Relaxed structures from a DFT study of these cases:
- MoOCl4 adsorbed on a full inhibitor layer of butylphosphonic acid (bound by BuPO3H2 → PC4H10O3* + ½ H2; 5.4 per nm²) on bare W(110)
- the reaction MoOCl4 → MoOCl3* + Cl* at a full inhibitor layer of butylphosphonic acid (bound by BuPO3H2 → PC4H10O3* + ½ H2; 5.4 per nm²) on bare W(110)
- the reaction [C4H10O3P]H* + MoOCl4 → [C4H10O3P]MoOCl3* + HCl at a full inhibitor layer of butylphosphonic acid (bound by BuPO3H2 → PC4H10O3* + ½ H2; 5.4 per nm²) on bare W(110)
- MoOCl4 adsorbed on a full inhibitor layer of butylphosphonic acid (bound by BuPO3H2 → PC4H10O3* + ½ H2; 5.4 per nm²), less one molecule per cell, on bare W(110)
- the reaction MoOCl4 → MoOCl3* + Cl* at a full inhibitor layer of butylphosphonic acid (bound by BuPO3H2 → PC4H10O3* + ½ H2; 5.4 per nm²), less one molecule per cell, on bare W(110)
- the reaction [C4H10O3P]* + MoOCl4 → Cl* + [C4H10O3P]MoOCl3* at a full inhibitor layer of butylphosphonic acid (bound by BuPO3H2 → PC4H10O3* + ½ H2; 5.4 per nm²), less one molecule per cell, on bare W(110)

They can include metastable forms and reference structures, such as a clean host or a free molecule. Learned potentials proposed many of the starting structures, and made any amorphous part.

A slab (C32Cl4H80MoO25P8W84), relaxed in r2SCAN+rVV10 with the first 42 atoms held:
234
Lattice="12.9382 0 0 -5.9863 11.47 0 0 0 32.5" pbc="T T F"
W 3.862 0.273 6
W 11.586 0.819 6
W 6.373 1.365 6
W 1.159 1.912 6
W 8.883 2.458 6
W 3.669 3.004 6
W -1.545 3.55 6
W 6.179 4.096 6
W 0.965 4.643 6
W 8.69 5.189 6
W 3.476 5.735 6
W -1.738 6.281 6
W 5.986 6.827 6
W 0.772 7.374 6
W 8.497 7.92 6
W 3.283 8.466 6
W -1.931 9.012 6
W 5.793 9.558 6
W 0.579 10.104 6
W -4.635 10.651 6
W 3.09 11.197 6
W 0 0 8.235
W 7.724 0.546 8.235
W 2.51 1.092 8.235
W 10.235 1.639 8.235
W 5.021 2.185 8.235
W -0.193 2.731 8.235
W 7.531 3.277 8.235
W 2.317 3.823 8.235
W 10.042 4.37 8.235
W 4.828 4.916 8.235
W -0.386 5.462 8.235
W 7.338 6.008 8.235
W 2.124 6.554 8.235
W -3.09 7.101 8.235
W 4.635 7.647 8.235
W -0.579 8.193 8.235
W 7.145 8.739 8.235
W 1.931 9.285 8.235
W -3.283 9.832 8.235
W 4.441 10.378 8.235
W -0.772 10.924 8.235
W 8.488 7.906 10.442
W -1.926 9.017 10.442
W -4.645 10.653 10.45
W 3.863 0.281 10.463
W 11.588 0.828 10.473
W 6.377 1.368 10.481
W 1.151 1.907 10.466
W 8.9 2.465 10.472
W 3.666 3.012 10.472
W -1.553 3.524 10.457
W 6.183 4.106 10.467
W 0.966 4.642 10.473
W 8.693 5.182 10.475
W 3.479 5.743 10.469
W -1.724 6.273 10.454
W 5.976 6.822 10.472
W 0.787 7.399 10.467
W 3.279 8.463 10.475
W 5.779 9.554 10.48
W 0.578 10.104 10.468
W 3.089 11.198 10.49
W -0.395 5.445 12.548
W 7.681 0.554 12.642
W 2.333 3.83 12.633
W -3.051 7.137 12.614
W 7.126 8.708 12.648
W -3.305 9.815 12.57
W 4.448 10.348 12.637
W 0.016 0.003 12.661
W 2.531 1.064 12.665
W 10.236 1.644 12.726
W 5.016 2.201 12.664
W -0.192 2.707 12.694
W 7.556 3.293 12.66
W 10.055 4.376 12.706
W 4.848 4.924 12.709
W 7.388 5.996 12.701
W 2.084 6.579 12.664
W 4.61 7.617 12.703
W -0.571 8.192 12.678
W 1.943 9.332 12.718
W -0.806 10.923 12.656
O 7.509 3.212 14.731
O -3.053 7.253 14.739
O 7.096 8.764 14.74
O 2.701 0.831 14.798
O 10.03 1.411 14.787
O 5.092 2.273 14.831
O -0.012 2.65 14.817
O 9.957 4.736 14.812
O 5.022 5.005 14.776
O 7.705 5.989 14.757
O 1.681 6.721 14.837
O -0.43 8.116 14.783
O 1.861 9.245 14.841
O -3.312 9.802 14.821
O -1.053 10.93 14.848
O 6.96 11.317 14.776
O 2.352 3.645 14.937
O 4.584 7.475 14.881
H -3.066 8.845 15.048
H 3.046 2.977 15.131
H 6.395 0.128 15.186
O 7.131 0.8 15.156
H 4.555 9.057 15.24
O 4.893 10.001 15.205
P 9.158 5.996 15.263
P 1.005 8.075 15.318
P -2.5 11.102 15.31
P 6.513 2.279 15.382
H 0.875 5.619 15.399
P 6.493 9.999 15.385
P 0.926 3.44 15.684
P 4.734 6.178 15.703
H 12.264 1.035 15.882
H 10.061 3.716 15.901
O 0.408 4.875 15.928
H 2.654 6.162 15.892
P 10.241 1.588 16.267
O 3.409 5.912 16.499
O 11.681 1.116 16.675
O 10.053 3.069 16.69
H 6.701 5.565 16.781
H 6.424 7.264 16.935
H 1.673 1.676 16.957
C 9.171 6.057 17.046
C 5.935 6.292 17.033
H 8.188 0.728 17.106
C 6.557 2.736 17.115
H 6.094 3.727 17.113
C 0.969 7.944 17.112
H -1.351 9.377 17.141
C 6.962 9.984 17.123
H 3.502 11.042 17.117
C -2.591 11.111 17.085
C 1.231 2.64 17.225
H 7.776 9.253 17.182
H 7.618 2.898 17.334
H 0.787 6.887 17.328
H 8.527 6.904 17.305
H -1.829 6.999 17.256
H -5.537 10.966 17.308
H 4.029 0.471 17.397
C 9.237 0.609 17.355
H 8.669 5.162 17.423
H -3.609 11.374 17.369
H 3.103 8.034 17.461
H 0.082 8.47 17.464
H 0.247 2.43 17.653
H -1.846 5.292 17.69
H 2.249 9.541 17.731
H 3.025 3.718 17.835
C -2.42 6.22 17.751
H -2.961 9.095 17.752
C -2.138 9.819 17.755
C 2.188 8.461 17.876
H 6.228 0.84 18.109
H 4.824 1.908 18.067
H 5.449 8.758 18.094
C 5.909 1.885 18.198
C 5.944 9.724 18.227
H 5.166 10.486 18.191
C 2.062 3.402 18.25
H 1.523 4.314 18.513
H 4.845 5.129 18.499
C 5.411 6.066 18.454
H 4.692 6.847 18.716
C 9.5 0.947 18.827
H 10.571 0.905 19.045
H 9.217 1.985 19.024
H 7.246 5.248 19.242
C -2.686 6.578 19.212
H -3.26 7.514 19.241
C -1.64 10.05 19.18
H -0.91 10.864 19.161
H 3.014 1.783 19.293
H 2.852 6.117 19.339
H 1.099 6.22 19.353
H 7.097 6.977 19.426
C 2.107 8.154 19.374
C 2.255 2.546 19.499
C 6.532 6.041 19.489
H -1.098 9.168 19.517
H 1.724 11.4 19.468
C 6.231 2.432 19.587
H 5.824 3.444 19.64
H 9.603 5.813 19.647
H -0.698 7.347 19.606
H 7.487 9.064 19.557
C 6.652 9.773 19.577
H 3.188 10.467 19.607
H 1.325 2.01 19.711
H 7.313 2.543 19.7
Cl -1.148 3.252 19.678
C 2.009 6.681 19.734
H 7.098 10.765 19.708
H 1.261 8.701 19.807
C 2.779 11.467 19.758
H 2.999 8.565 19.855
H -3.361 11.203 19.881
C -1.443 6.702 20.072
H -0.98 5.729 20.222
C -2.736 10.362 20.188
H -3.389 9.5 20.331
H 3.544 3.941 20.562
H 5.206 8.533 20.602
H 4.597 1.479 20.659
C 5.676 1.61 20.74
C 2.632 3.359 20.725
H 6.131 0.619 20.787
H 1.994 6.552 20.818
C 5.745 9.47 20.755
C 6.033 5.84 20.915
H 5.015 10.264 20.901
H 1.829 4.054 20.975
H 5.592 4.851 21.052
H -1.679 7.112 21.057
C 8.885 0.379 21.224
H 5.27 6.572 21.182
H -2.311 10.613 21.161
H 8.426 1.346 21.43
H 9.932 0.449 21.529
H 2.789 2.717 21.593
Cl 9.323 4.013 21.573
H 6.852 5.928 21.629
H 5.88 2.104 21.692
H 6.313 9.384 21.682
Cl -0.148 1.213 21.931
H 2.427 11.107 21.871
Mo -1.483 3.135 22.038
O -0.532 4.376 22.572
Cl 10.53 2.25 23.96

A slab (C32Cl4H80MoO25P8W84), relaxed in r2SCAN+rVV10 with the first 42 atoms held:
234
Lattice="12.9382 0 0 -5.9863 11.47 0 0 0 32.5" pbc="T T F"
W 3.862 0.273 6
W 11.586 0.819 6
W 6.373 1.365 6
W 1.159 1.912 6
W 8.883 2.458 6
W 3.669 3.004 6
W -1.545 3.55 6
W 6.179 4.096 6
W 0.965 4.643 6
W 8.69 5.189 6
W 3.476 5.735 6
W -1.738 6.281 6
W 5.986 6.827 6
W 0.772 7.374 6
W 8.497 7.92 6
W 3.283 8.466 6
W -1.931 9.012 6
W 5.793 9.558 6
W 0.579 10.104 6
W -4.635 10.651 6
W 3.09 11.197 6
W 0 0 8.235
W 7.724 0.546 8.235
W 2.51 1.092 8.235
W 10.235 1.639 8.235
W 5.021 2.185 8.235
W -0.193 2.731 8.235
W 7.531 3.277 8.235
W 2.317 3.823 8.235
W 10.042 4.37 8.235
W 4.828 4.916 8.235
W -0.386 5.462 8.235
W 7.338 6.008 8.235
W 2.124 6.554 8.235
W -3.09 7.101 8.235
W 4.635 7.647 8.235
W -0.579 8.193 8.235
W 7.145 8.739 8.235
W 1.931 9.285 8.235
W -3.283 9.832 8.235
W 4.441 10.378 8.235
W -0.772 10.924 8.235
W -1.726 6.275 10.449
W 8.489 7.913 10.444
W -1.929 9.023 10.441
W 3.862 0.277 10.463
W 11.589 0.828 10.475
W 6.382 1.367 10.475
W 1.155 1.913 10.474
W 8.899 2.463 10.469
W 3.669 3.017 10.468
W -1.556 3.524 10.457
W 6.18 4.104 10.462
W 0.965 4.639 10.478
W 8.689 5.177 10.466
W 3.476 5.733 10.476
W 5.974 6.821 10.474
W 0.785 7.397 10.464
W 3.278 8.462 10.475
W 5.782 9.555 10.483
W 0.578 10.103 10.467
W -4.643 10.647 10.454
W 3.093 11.197 10.49
W -0.406 5.44 12.547
W 7.69 0.556 12.637
W 2.538 1.07 12.616
W 5.032 2.205 12.646
W -3.061 7.133 12.564
W -3.296 9.818 12.623
W 4.456 10.348 12.641
W -0.796 10.918 12.649
W 10.231 1.644 12.732
W -0.204 2.703 12.708
W 7.551 3.294 12.657
W 2.319 3.834 12.714
W 10.042 4.374 12.686
W 4.835 4.916 12.72
W 7.374 5.993 12.673
W 2.071 6.576 12.663
W 4.607 7.622 12.704
W -0.576 8.192 12.67
W 7.136 8.709 12.658
W 1.94 9.336 12.717
W -5.962 11.466 12.67
O 7.494 3.22 14.73
O 10.012 1.431 14.795
O 5.102 2.242 14.832
O -0.068 2.631 14.808
O 2.251 3.679 14.812
O 9.943 4.759 14.824
O 5.007 5.02 14.777
O 7.66 6.001 14.774
O 1.671 6.723 14.798
O -3.05 7.215 14.794
O -0.449 8.099 14.758
O 7.118 8.762 14.759
O 1.834 9.247 14.84
O -3.284 9.842 14.839
O 7.019 11.314 14.759
O 2.86 0.885 14.905
O 4.57 7.49 14.871
O -0.972 10.915 14.853
H 3.496 1.637 15.054
H -3.304 8.139 15.059
H 6.451 0.112 15.199
O 7.169 0.804 15.171
H 4.598 9.069 15.239
O 4.932 10.016 15.213
P 9.075 5.926 15.31
P 0.989 8.059 15.296
P 6.524 2.267 15.39
H 0.738 5.599 15.404
P 6.534 10.019 15.392
P -2.406 10.963 15.362
P 0.946 3.478 15.586
P 4.691 6.191 15.699
H 2.608 6.127 15.848
H -0.639 1.325 15.911
H 10.088 3.712 15.931
O 0.27 4.866 15.896
P 10.242 1.589 16.275
O 3.361 5.935 16.48
O 11.687 1.124 16.659
O 10.043 3.072 16.709
H 6.632 5.58 16.833
H 1.57 1.675 16.926
H 6.371 7.288 16.928
C 5.871 6.324 17.046
C 6.562 2.765 17.11
H 6.076 3.744 17.07
C 9.099 6.038 17.082
C 0.92 7.896 17.083
C 6.992 10.021 17.134
C -2.469 11.115 17.139
H 8.207 0.753 17.158
C 1.225 2.688 17.154
H -1.941 7.076 17.197
H 7.812 9.298 17.215
H 3.503 11.047 17.16
H 3.792 0.685 17.341
H 7.623 2.96 17.304
H 0.846 6.823 17.28
H 8.404 6.85 17.318
H -5.523 11.012 17.312
C 9.259 0.62 17.389
H -0.032 8.317 17.401
H -3.52 11.025 17.417
H 8.657 5.126 17.492
H 3.022 8.153 17.489
H 0.241 2.59 17.62
H -0.574 10.225 17.569
H 3.133 3.578 17.7
H 2.057 9.598 17.728
H -1.883 5.418 17.778
C -2.498 6.32 17.76
H -1.941 9.148 17.84
C 2.067 8.515 17.88
C -1.594 10.179 17.964
C 2.146 3.393 18.142
H 5.49 8.78 18.101
H 5.156 10.498 18.144
H 6.293 0.918 18.214
H 4.873 1.96 18.166
C 5.954 9.763 18.222
C 5.961 1.96 18.253
H 1.723 4.375 18.363
H 4.78 5.191 18.528
C 5.321 6.142 18.462
H 4.574 6.91 18.677
C 9.549 0.981 18.852
H 9.3 2.031 19.027
H 10.62 0.909 19.064
H -3.426 7.697 19.105
C -2.8 6.797 19.178
H 2.995 1.785 19.309
H 7.19 5.448 19.294
H 0.973 6.268 19.346
C 2.255 2.584 19.436
H 2.729 6.181 19.359
C 1.971 8.211 19.378
C -1.567 10.562 19.444
H 4.776 0.116 19.519
H 7.723 0.056 19.532
H 5.979 3.64 19.549
C 6.419 6.193 19.52
H 6.923 7.163 19.465
H -0.901 7.779 19.546
H 1.299 2.088 19.628
C 6.348 2.613 19.582
H 7.437 2.696 19.638
Cl -1.167 3.519 19.644
H 7.488 9.199 19.607
C 6.619 9.865 19.591
H 9.527 6.04 19.676
C 1.875 6.739 19.74
H 3.158 10.528 19.672
H 7.011 10.88 19.717
H -3.672 11.052 19.704
C 8.784 0.079 19.809
H 1.115 8.752 19.799
H 2.852 8.63 19.87
C -1.579 7.075 20.032
H -0.819 9.947 19.951
H -1.03 6.154 20.221
H -3.241 9.424 20.236
C -2.893 10.455 20.179
H 3.519 4.005 20.498
C 2.597 3.436 20.647
H 5.165 8.599 20.573
C 5.695 9.536 20.749
C 5.828 1.948 20.847
H 1.792 4.146 20.841
H 1.848 6.611 20.823
H 4.739 1.899 20.862
C 5.901 5.959 20.934
H 4.956 10.321 20.897
H 6.217 0.936 20.967
H -1.862 7.492 21
H 5.535 4.939 21.061
H 5.074 6.628 21.176
H -2.793 10.825 21.201
C 8.936 0.493 21.263
H 8.524 1.486 21.443
H 2.715 2.825 21.544
Cl 9.271 4.211 21.529
H 9.986 0.523 21.56
H 6.146 2.52 21.721
H 6.69 6.114 21.67
H 6.25 9.438 21.683
Cl -0.212 1.426 21.87
H 2.445 11.265 21.935
Mo -1.523 3.361 21.995
O -0.577 4.602 22.541
Cl 10.494 2.474 23.919

A slab (C32H80O24P8W84), relaxed in r2SCAN+rVV10 with the first 42 atoms held:
228
Lattice="12.9382 0 0 -5.9863 11.47 0 0 0 30" pbc="T T F"
W 3.862 0.273 6
W 11.586 0.819 6
W 6.373 1.365 6
W 1.159 1.912 6
W 8.883 2.458 6
W 3.669 3.004 6
W -1.545 3.55 6
W 6.179 4.096 6
W 0.965 4.643 6
W 8.69 5.189 6
W 3.476 5.735 6
W -1.738 6.281 6
W 5.986 6.827 6
W 0.772 7.374 6
W 8.497 7.92 6
W 3.283 8.466 6
W -1.931 9.012 6
W 5.793 9.558 6
W 0.579 10.104 6
W -4.635 10.651 6
W 3.09 11.197 6
W 0 0 8.235
W 7.724 0.546 8.235
W 2.51 1.092 8.235
W 10.235 1.639 8.235
W 5.021 2.185 8.235
W -0.193 2.731 8.235
W 7.531 3.277 8.235
W 2.317 3.823 8.235
W 10.042 4.37 8.235
W 4.828 4.916 8.235
W -0.386 5.462 8.235
W 7.338 6.008 8.235
W 2.124 6.554 8.235
W -3.09 7.101 8.235
W 4.635 7.647 8.235
W -0.579 8.193 8.235
W 7.145 8.739 8.235
W 1.931 9.285 8.235
W -3.283 9.832 8.235
W 4.441 10.378 8.235
W -0.772 10.924 8.235
W -1.928 9.023 10.447
W 3.86 0.278 10.466
W 11.592 0.832 10.473
W 6.383 1.369 10.476
W 1.156 1.911 10.478
W 8.901 2.469 10.468
W 3.672 3.016 10.474
W -1.555 3.526 10.458
W 6.182 4.103 10.472
W 0.966 4.639 10.478
W 8.686 5.176 10.472
W 3.477 5.732 10.476
W -1.728 6.278 10.451
W 5.977 6.82 10.476
W 0.783 7.395 10.465
W 8.489 7.915 10.452
W 3.277 8.457 10.468
W 5.783 9.557 10.482
W 0.574 10.099 10.46
W -4.644 10.648 10.46
W 3.093 11.199 10.482
W -0.404 5.446 12.549
W 7.711 0.55 12.601
W 2.53 1.076 12.619
W -3.058 7.133 12.571
W -3.299 9.824 12.621
W 4.446 10.36 12.611
W -0.789 10.925 12.646
W 10.231 1.642 12.725
W 5.033 2.205 12.656
W -0.206 2.707 12.704
W 7.552 3.278 12.683
W 2.321 3.836 12.711
W 10.042 4.374 12.679
W 4.839 4.918 12.715
W 7.377 5.992 12.673
W 2.076 6.572 12.658
W 4.611 7.632 12.69
W -0.573 8.19 12.677
W 7.134 8.713 12.666
W 1.94 9.332 12.7
W -5.974 11.464 12.677
O 10.016 1.416 14.849
O -0.089 2.654 14.808
O 7.475 3.196 14.789
O 2.242 3.7 14.845
O 9.954 4.766 14.836
O 5.026 5.032 14.799
O 7.662 6.004 14.806
O 1.714 6.723 14.805
O -3.037 7.227 14.839
O -0.419 8.093 14.806
O 7.145 8.748 14.794
O 1.862 9.257 14.829
O -0.974 10.926 14.832
O 7.003 11.308 14.82
O 5.062 2.267 14.861
O 4.561 7.505 14.87
O -3.296 9.85 14.854
O 2.856 0.905 14.96
H 3.526 1.644 15.063
H -3.337 8.15 15.058
H 6.329 0.156 15.298
P 9.082 5.931 15.309
P 1.033 8.064 15.287
H 4.651 9.009 15.301
P -2.408 10.975 15.338
H 0.737 5.649 15.36
O 4.975 9.957 15.425
P 6.566 9.987 15.449
O 7.056 0.824 15.475
P 6.464 2.301 15.465
P 0.907 3.524 15.559
P 4.709 6.214 15.691
O 0.23 4.925 15.834
H 12.333 0.97 15.893
H 10.244 3.77 15.891
H 2.638 6.123 15.862
P 10.342 1.636 16.29
O 3.393 5.953 16.506
O 11.745 1.065 16.692
O 10.312 3.143 16.692
H 6.651 5.64 16.851
H 6.415 7.354 16.853
H 1.522 1.802 17.039
C 5.902 6.405 17.026
H 5.916 3.86 17.092
C 9.119 5.956 17.098
C 1.097 7.919 17.093
C -2.366 11.003 17.128
C 1.125 2.812 17.188
C 6.416 2.893 17.165
H -1.72 5.394 17.241
H -1.63 9.009 17.244
C 7.116 10.01 17.18
H 8.271 0.973 17.272
H 1.205 6.856 17.319
H 3.182 8.379 17.27
H 7.878 9.226 17.268
H -0.382 10.23 17.276
H -5.306 10.967 17.29
H 3.876 0.547 17.439
H 7.465 3.097 17.413
H 8.607 5.039 17.411
H 8.494 6.788 17.431
H 2.136 9.766 17.406
H 3.536 11.239 17.432
C 9.32 0.839 17.518
H 0.137 8.214 17.505
H -3.378 10.807 17.481
H 0.11 2.689 17.573
H -2.059 7.041 17.717
C 2.241 8.722 17.709
C -1.373 9.986 17.669
C -2.446 6.018 17.766
H 2.989 3.701 17.859
H 4.69 2.042 18.12
H 6.131 1.036 18.247
C 1.954 3.589 18.2
H 5.324 10.653 18.17
C 5.772 2.071 18.272
H 1.56 4.608 18.289
H 5.598 8.928 18.292
C 6.098 9.9 18.31
C 5.354 6.308 18.446
H 4.769 5.389 18.557
H 4.646 7.12 18.63
C 9.632 1.373 18.919
H 9.398 2.442 18.948
H 10.707 1.298 19.127
H 10.023 4.53 19.222
C -2.558 5.565 19.218
C 2.326 8.636 19.235
C -1.311 9.889 19.189
H 7.161 5.531 19.321
H 2.794 6.512 19.322
H -0.454 5.123 19.445
H 7.033 7.273 19.376
H -3.078 8.651 19.39
H 2.426 1.937 19.496
C 6.455 6.35 19.498
H 3.302 9.028 19.539
H -0.572 9.124 19.45
C 6.039 2.695 19.639
C 1.903 2.901 19.563
H 5.604 3.698 19.641
H -0.932 10.83 19.599
H -5.636 11.078 19.633
H 7.792 0.645 19.746
H 9.612 6.158 19.732
H 1.12 6.888 19.679
H 1.585 9.307 19.684
C 6.781 10.112 19.658
H -3.359 10.36 19.726
H 0.859 2.656 19.796
H 7.118 2.84 19.764
C 2.143 7.238 19.81
H 7.559 9.354 19.789
C -2.64 9.548 19.84
C 8.852 0.659 20.013
C -1.245 5.662 19.973
H -0.932 6.704 20.068
H 3.171 11.082 20.053
H 3.502 4.065 20.457
H 4.423 1.68 20.67
C 2.483 3.745 20.688
C 5.484 1.896 20.808
H 1.886 4.646 20.839
C 5.837 10.079 20.848
H 5.127 10.905 20.808
H 6.005 0.943 20.925
C 5.917 6.264 20.92
H 2.361 7.221 20.88
H 5.263 9.151 20.871
H -2.525 9.36 20.909
H -1.323 5.243 20.979
H 5.456 5.292 21.112
H 5.149 7.02 21.096
C 9.041 1.309 21.376
H 8.697 2.346 21.368
H 2.512 3.197 21.632
H 10.096 1.321 21.661
H 5.591 2.444 21.747
H 6.707 6.409 21.659
H 6.383 10.154 21.79
H 8.491 0.78 22.157

A slab (C32Cl4H80MoO25P8W84, net moment 1 μB), relaxed in r2SCAN+rVV10 with the first 42 atoms held:
234
Lattice="12.9382 0 0 -5.9863 11.47 0 0 0 32.5" pbc="T T F"
W 3.862 0.273 6
W 11.586 0.819 6
W 6.373 1.365 6
W 1.159 1.912 6
W 8.883 2.458 6
W 3.669 3.004 6
W -1.545 3.55 6
W 6.179 4.096 6
W 0.965 4.643 6
W 8.69 5.189 6
W 3.476 5.735 6
W -1.738 6.281 6
W 5.986 6.827 6
W 0.772 7.374 6
W 8.497 7.92 6
W 3.283 8.466 6
W -1.931 9.012 6
W 5.793 9.558 6
W 0.579 10.104 6
W -4.635 10.651 6
W 3.09 11.197 6
W 0 0 8.235
W 7.724 0.546 8.235
W 2.51 1.092 8.235
W 10.235 1.639 8.235
W 5.021 2.185 8.235
W -0.193 2.731 8.235
W 7.531 3.277 8.235
W 2.317 3.823 8.235
W 10.042 4.37 8.235
W 4.828 4.916 8.235
W -0.386 5.462 8.235
W 7.338 6.008 8.235
W 2.124 6.554 8.235
W -3.09 7.101 8.235
W 4.635 7.647 8.235
W -0.579 8.193 8.235
W 7.145 8.739 8.235
W 1.931 9.285 8.235
W -3.283 9.832 8.235
W 4.441 10.378 8.235
W -0.772 10.924 8.235
W 8.488 7.906 10.442
W -1.926 9.017 10.441
W -4.645 10.652 10.45
W 3.863 0.281 10.462
W 11.588 0.828 10.474
W 6.377 1.368 10.481
W 1.151 1.907 10.465
W 8.9 2.465 10.472
W 3.666 3.012 10.471
W -1.553 3.524 10.457
W 6.183 4.106 10.466
W 0.966 4.641 10.473
W 8.693 5.182 10.475
W 3.479 5.743 10.469
W -1.725 6.273 10.454
W 5.976 6.822 10.471
W 0.787 7.399 10.466
W 3.278 8.463 10.475
W 5.779 9.554 10.48
W 0.578 10.104 10.468
W 3.09 11.199 10.49
W -0.395 5.444 12.548
W 7.68 0.554 12.642
W 2.333 3.83 12.632
W -3.051 7.138 12.613
W 7.126 8.708 12.649
W -3.305 9.815 12.57
W 4.449 10.348 12.638
W 0.017 0.002 12.662
W 2.532 1.063 12.665
W 10.237 1.645 12.729
W 5.016 2.201 12.665
W -0.192 2.707 12.695
W 7.555 3.292 12.66
W 10.055 4.375 12.707
W 4.848 4.924 12.709
W 7.388 5.997 12.7
W 2.083 6.579 12.664
W 4.61 7.617 12.704
W -0.572 8.192 12.679
W 1.943 9.332 12.719
W -0.806 10.922 12.656
O 7.508 3.212 14.729
O -3.055 7.253 14.736
O 7.095 8.765 14.738
O 2.702 0.83 14.795
O 10.031 1.409 14.785
O 5.092 2.272 14.828
O -0.011 2.649 14.814
O 9.955 4.737 14.808
O 5.02 5.004 14.773
O 7.703 5.99 14.754
O 1.681 6.721 14.833
O -0.431 8.116 14.78
O 1.86 9.245 14.84
O -3.312 9.802 14.821
O -1.053 10.93 14.846
O 6.961 11.317 14.774
O 2.352 3.645 14.934
O 4.584 7.474 14.879
H -3.065 8.846 15.049
O 7.134 0.801 15.149
H 3.051 2.985 15.135
H 6.401 0.126 15.185
H 4.554 9.058 15.239
O 4.893 10.002 15.2
P 9.156 5.997 15.263
P 1.004 8.074 15.317
P -2.5 11.102 15.311
P 6.513 2.278 15.382
H 0.873 5.616 15.399
P 6.493 10 15.385
P 0.927 3.438 15.685
P 4.733 6.178 15.702
H 12.263 1.048 15.881
H 10.053 3.713 15.901
O 0.407 4.872 15.927
H 2.653 6.161 15.889
P 10.237 1.586 16.268
O 3.407 5.911 16.496
O 11.679 1.12 16.673
O 10.038 3.066 16.687
H 6.698 5.562 16.78
H 6.424 7.26 16.934
H 1.674 1.673 16.955
C 9.169 6.06 17.044
C 5.933 6.29 17.032
H 8.188 0.723 17.107
C 6.557 2.733 17.114
H 6.095 3.724 17.112
C 0.968 7.942 17.11
H -1.343 9.387 17.15
C 6.961 9.983 17.122
H 3.503 11.039 17.116
C -2.59 11.115 17.085
C 1.236 2.638 17.223
H -1.834 7.008 17.247
H 7.776 9.253 17.179
H 7.619 2.896 17.333
H 0.785 6.884 17.326
H 8.522 6.906 17.302
H -5.539 10.965 17.308
H 4.028 0.478 17.394
C 9.237 0.605 17.356
H 8.671 5.164 17.425
H -3.608 11.377 17.368
H 3.103 8.03 17.458
H 0.082 8.467 17.463
H 0.253 2.434 17.658
H -1.846 5.303 17.69
C -2.422 6.23 17.746
H 2.25 9.538 17.73
H 3.035 3.714 17.827
H -2.953 9.099 17.756
C -2.134 9.826 17.759
C 2.188 8.458 17.874
H 6.23 0.838 18.111
H 4.826 1.906 18.068
H 5.451 8.752 18.092
C 5.911 1.883 18.197
C 2.072 3.4 18.245
C 5.943 9.72 18.226
H 5.164 10.479 18.191
H 1.534 4.313 18.507
H 4.844 5.127 18.499
C 5.408 6.065 18.453
H 4.688 6.846 18.713
C 9.5 0.941 18.828
H 10.571 0.898 19.047
H 9.217 1.978 19.027
H 7.249 5.257 19.242
C -2.688 6.592 19.206
H -3.264 7.527 19.233
C -1.642 10.064 19.186
H -0.918 10.883 19.167
H 3.024 1.783 19.29
H 2.847 6.109 19.335
H 1.093 6.217 19.351
H 7.089 6.985 19.426
C 2.108 8.149 19.372
C 2.263 2.545 19.494
C 6.529 6.045 19.488
H -1.093 9.186 19.524
H 1.722 11.394 19.463
C 6.234 2.433 19.585
Cl -1.148 3.273 19.626
H 5.827 3.445 19.634
H 9.604 5.826 19.644
H -0.7 7.364 19.598
H 7.491 9.064 19.553
C 6.652 9.77 19.575
H 3.186 10.459 19.601
H 1.333 2.01 19.706
H 7.316 2.545 19.696
C 2.005 6.676 19.73
H 7.093 10.765 19.707
H 1.265 8.698 19.806
C 2.777 11.458 19.755
H 3.001 8.556 19.852
H -3.374 11.203 19.884
C -1.445 6.719 20.065
H -0.982 5.746 20.214
C -2.741 10.368 20.192
H -3.387 9.501 20.337
H 3.549 3.941 20.563
H 5.217 8.52 20.602
H 4.602 1.488 20.666
C 5.681 1.615 20.742
C 2.638 3.357 20.722
H 6.134 0.624 20.79
H 1.992 6.546 20.814
C 5.747 9.462 20.753
C 6.032 5.839 20.914
H 5.01 10.25 20.895
H 1.832 4.05 20.971
H -1.68 7.129 21.049
H 5.605 4.845 21.052
C 8.881 0.366 21.222
H 5.259 6.561 21.18
H -2.318 10.624 21.164
H 8.428 1.335 21.43
H 9.928 0.431 21.53
Cl 9.294 4.009 21.522
H 2.792 2.714 21.589
H 6.85 5.939 21.628
H 5.891 2.112 21.691
H 6.315 9.385 21.68
Cl -0.168 1.214 21.889
H 2.418 11.095 21.867
Mo -1.493 3.154 22
O -0.547 4.398 22.541
Cl 10.505 2.251 23.916
